Relaxed structures from a DFT study of Sc at the Σ3 (111)[1-10] symmetric tilt grain boundary in bcc Mo

They can include metastable forms and reference structures, such as a clean host or a free molecule. Learned potentials proposed many of the starting structures, and made any amorphous part.

A bicrystal and its third vector (Mo119Sc), relaxed in r2SCAN:
120
Lattice="8.9117 0 0.003 4.4559 7.7178 0.002 0.0094 0.002 27.915" pbc="T T T"
Mo 3.342 1.929 0.005
Mo 7.798 1.932 0.006
Mo 5.573 5.786 0.005
Mo 10.023 5.786 0.005
Mo 1.126 0.642 1.227
Mo 5.581 0.642 1.227
Mo 3.354 4.501 1.227
Mo 7.809 4.501 1.227
Mo 5.581 3.214 1.923
Mo 10.037 3.214 1.923
Mo 7.809 7.074 1.923
Mo 12.265 7.073 1.918
Mo 3.354 1.929 2.869
Mo 7.809 1.927 2.868
Mo 5.58 5.789 2.868
Mo 10.039 5.789 2.868
Mo 1.124 0.642 3.792
Mo 5.581 0.642 3.792
Mo 3.353 4.502 3.792
Mo 7.809 4.501 3.796
Mo 5.582 3.216 4.688
Mo 10.036 3.216 4.688
Mo 7.809 7.074 4.688
Mo 12.265 7.074 4.692
Mo 3.353 1.929 5.584
Mo 7.809 1.929 5.584
Mo 5.581 5.788 5.584
Mo 10.037 5.788 5.584
Mo 1.129 0.646 6.518
Mo 5.577 0.646 6.518
Mo 3.353 4.497 6.518
Mo 7.809 4.502 6.515
Mo 5.582 3.217 7.417
Mo 10.035 3.217 7.417
Mo 7.809 7.073 7.417
Mo 12.265 7.075 7.418
Mo 7.809 1.927 8.341
Mo 5.579 5.79 8.341
Mo 10.039 5.79 8.341
Mo 3.353 1.93 8.354
Mo 1.123 0.642 9.241
Mo 5.582 0.642 9.241
Mo 3.353 4.504 9.241
Mo 7.809 4.502 9.248
Mo 5.587 3.22 10.136
Mo 10.03 3.22 10.136
Mo 7.809 7.067 10.136
Mo 12.265 7.075 10.146
Mo 3.352 1.93 11.055
Mo 7.808 1.912 11.055
Mo 5.565 5.797 11.055
Mo 10.052 5.798 11.055
Mo 1.123 0.642 12.001
Mo 5.582 0.642 12.001
Mo 3.352 4.504 12.001
Mo 7.808 4.503 11.994
Mo 5.638 3.249 12.717
Mo 9.979 3.249 12.717
Mo 7.808 7.009 12.718
Mo 12.264 7.075 12.728
Sc 3.352 1.931 13.963
Mo 7.807 1.898 13.964
Mo 5.551 5.806 13.963
Mo 10.063 5.806 13.963
Mo 5.635 3.252 15.209
Mo 9.977 3.252 15.209
Mo 7.806 7.011 15.21
Mo 12.262 7.077 15.199
Mo 1.12 0.645 15.925
Mo 5.58 0.645 15.925
Mo 3.35 4.507 15.925
Mo 7.806 4.504 15.932
Mo 3.35 1.932 16.871
Mo 7.806 1.915 16.871
Mo 5.563 5.8 16.872
Mo 10.049 5.799 16.871
Mo 5.584 3.222 17.791
Mo 10.027 3.222 17.79
Mo 7.806 7.069 17.79
Mo 12.262 7.077 17.781
Mo 1.12 0.645 18.686
Mo 5.58 0.645 18.685
Mo 3.35 4.507 18.685
Mo 7.806 4.504 18.679
Mo 3.35 1.932 19.572
Mo 7.806 1.93 19.586
Mo 5.576 5.792 19.586
Mo 10.036 5.792 19.585
Mo 5.579 3.219 20.509
Mo 10.032 3.219 20.509
Mo 7.806 7.075 20.509
Mo 12.262 7.077 20.509
Mo 1.126 0.648 21.409
Mo 5.573 0.648 21.409
Mo 3.35 4.5 21.409
Mo 7.806 4.505 21.411
Mo 3.35 1.932 22.342
Mo 7.806 1.932 22.342
Mo 5.577 5.791 22.342
Mo 10.034 5.791 22.342
Mo 5.578 3.219 23.239
Mo 10.032 3.219 23.239
Mo 7.805 7.077 23.239
Mo 12.261 7.078 23.234
Mo 1.121 0.646 24.134
Mo 5.578 0.646 24.134
Mo 3.35 4.506 24.134
Mo 7.806 4.505 24.131
Mo 3.349 1.933 25.057
Mo 7.805 1.931 25.058
Mo 5.576 5.792 25.058
Mo 10.035 5.792 25.058
Mo 5.578 3.22 26.003
Mo 10.034 3.22 26.003
Mo 7.806 7.079 26.003
Mo 12.262 7.079 26.008
Mo 1.122 0.647 26.7
Mo 5.577 0.647 26.7
Mo 3.349 4.505 26.701
Mo 7.805 4.506 26.7

A bicrystal and its third vector (Mo59Sc), relaxed in r2SCAN:
60
Lattice="4.4559 0 0.0002 0 7.7178 0.0006 0.0014 0.0022 27.9731" pbc="T T T"
Mo 3.342 1.933 0.007
Mo 1.115 5.786 0.007
Mo 1.114 0.642 1.227
Mo 3.342 4.501 1.227
Mo 1.114 3.214 1.92
Mo 3.342 7.074 1.916
Mo 3.342 1.927 2.87
Mo 1.114 5.789 2.87
Mo 1.115 0.641 3.789
Mo 3.342 4.5 3.792
Mo 1.115 3.215 4.69
Mo 3.343 7.073 4.694
Mo 3.343 1.927 5.585
Mo 1.115 5.787 5.583
Mo 1.115 0.646 6.52
Mo 3.343 4.495 6.519
Mo 1.115 3.215 7.416
Mo 3.343 7.069 7.417
Mo 1.115 5.789 8.336
Mo 3.343 1.924 8.352
Mo 1.115 0.64 9.235
Mo 3.343 4.5 9.243
Mo 1.116 3.224 10.138
Mo 3.344 7.063 10.148
Mo 1.115 5.802 11.04
Mo 3.344 1.905 11.051
Mo 1.116 0.64 12.004
Mo 3.344 4.494 12.004
Mo 1.116 3.288 12.722
Mo 3.343 7 12.74
Sc 3.344 1.898 13.993
Mo 1.116 5.842 13.994
Mo 3.344 7.011 15.248
Mo 1.116 3.3 15.261
Mo 1.116 0.653 15.982
Mo 3.344 4.505 15.983
Mo 3.344 1.917 16.935
Mo 1.117 5.814 16.946
Mo 1.117 3.235 17.848
Mo 3.344 7.075 17.838
Mo 3.345 4.512 18.743
Mo 1.117 0.652 18.752
Mo 3.345 1.936 19.634
Mo 1.117 5.8 19.65
Mo 1.117 3.227 20.569
Mo 3.345 7.081 20.569
Mo 1.117 0.658 21.465
Mo 3.345 4.507 21.467
Mo 3.345 1.938 22.402
Mo 1.117 5.798 22.403
Mo 1.117 3.226 23.296
Mo 3.345 7.084 23.292
Mo 1.117 0.651 24.197
Mo 3.345 4.511 24.194
Mo 3.346 1.937 25.115
Mo 1.118 5.799 25.115
Mo 1.118 3.223 26.064
Mo 3.346 7.083 26.07
Mo 1.118 0.652 26.759
Mo 3.346 4.51 26.758

A bicrystal and its third vector (Mo29Sc), relaxed in r2SCAN:
30
Lattice="4.4559 0 -0.0021 2.2279 3.8589 -0.001 -0.0132 0.0001 28.0593" pbc="T T T"
Mo 3.34 1.932 0.008
Mo 1.1 0.645 1.228
Mo 5.556 3.218 1.911
Mo 3.327 1.931 2.875
Mo 1.099 0.645 3.787
Mo 5.555 3.217 4.7
Mo 3.327 1.931 5.584
Mo 1.099 0.645 6.524
Mo 5.555 3.217 7.416
Mo 3.327 1.931 8.345
Mo 1.099 0.645 9.232
Mo 5.555 3.218 10.156
Mo 3.327 1.931 11.028
Mo 1.099 0.645 12.034
Mo 5.555 3.218 12.744
Sc 3.327 1.932 14.038
Mo 5.556 3.218 15.332
Mo 1.1 0.646 16.041
Mo 3.328 1.932 17.047
Mo 5.556 3.218 17.919
Mo 1.1 0.646 18.843
Mo 3.328 1.932 19.73
Mo 5.555 3.219 20.659
Mo 1.099 0.646 21.551
Mo 3.328 1.932 22.491
Mo 5.555 3.219 23.375
Mo 1.099 0.646 24.288
Mo 3.327 1.932 25.2
Mo 5.554 3.219 26.164
Mo 1.099 0.646 26.847
